Relaxed crystal structures

CeFe2C2 (Fddd), relaxed in r2SCAN:
{"group": "Fddd", "origin": 2, "cell": {"a": 5.82, "b": 8.478, "c": 9.204}, "sites": [["Ce", "8a", 0.125, 0.125, 0.125], ["Fe", "16g", 0.125, 0.125, 0.4924], ["C", "16f", 0.125, 0.4447, 0.125]]}

TaBe2C2 (P-3m1), relaxed in r2SCAN:
{"group": "P-3m1", "cell": {"a": 3.077, "c": 5.216}, "sites": [["Ta", "1a", 0, 0, 0], ["Be", "2d", "1/3", "2/3", 0.6282], ["C", "2d", "1/3", "2/3", 0.2691]]}

Ta2VC2 (R-3m), relaxed in PBE:
{"group": "R-3m", "cell": {"a": 3.096, "c": 21.692}, "sites": [["V", "3a", 0, 0, 0], ["Ta", "6c", 0, 0, 0.2236], ["C", "6c", 0, 0, 0.3883]]}

WBe2C2 (P63/mmc), relaxed in r2SCAN:
{"group": "P6_3/mmc", "cell": {"a": 2.991, "c": 10.422}, "sites": [["W", "2b", 0, 0, 0.25], ["C", "4f", "1/3", "2/3", 0.1161], ["Be", "4f", "1/3", "2/3", 0.9373]]}

WBe2C2 (P-3m1), relaxed in r2SCAN:
{"group": "P-3m1", "cell": {"a": 3.023, "c": 5.171}, "sites": [["W", "1a", 0, 0, 0], ["Be", "2d", "1/3", "2/3", 0.6304], ["C", "2d", "1/3", "2/3", 0.2696]]}

WBe2C2 (P-3m1), relaxed in r2SCAN:
{"group": "P-3m1", "cell": {"a": 3.001, "c": 15.593}, "sites": [["W", "1a", 0, 0, 0], ["W", "2c", 0, 0, 0.3331], ["C", "2d", "1/3", "2/3", 0.09], ["C", "2d", "1/3", "2/3", 0.756], ["C", "2d", "1/3", "2/3", 0.5775], ["Be", "2d", "1/3", "2/3", 0.8768], ["Be", "2d", "1/3", "2/3", 0.2082], ["Be", "2d", "1/3", "2/3", 0.4581]]}

WBe2C2 (P63/mmc), relaxed in r2SCAN:
{"group": "P6_3/mmc", "cell": {"a": 2.981, "c": 21.061}, "sites": [["W", "4f", "1/3", "2/3", 0.8162], ["C", "2a", 0, 0, 0], ["C", "2c", "1/3", "2/3", 0.25], ["C", "4f", "1/3", "2/3", 0.1173], ["Be", "4f", "1/3", "2/3", 0.0296], ["Be", "4e", 0, 0, 0.0909]]}
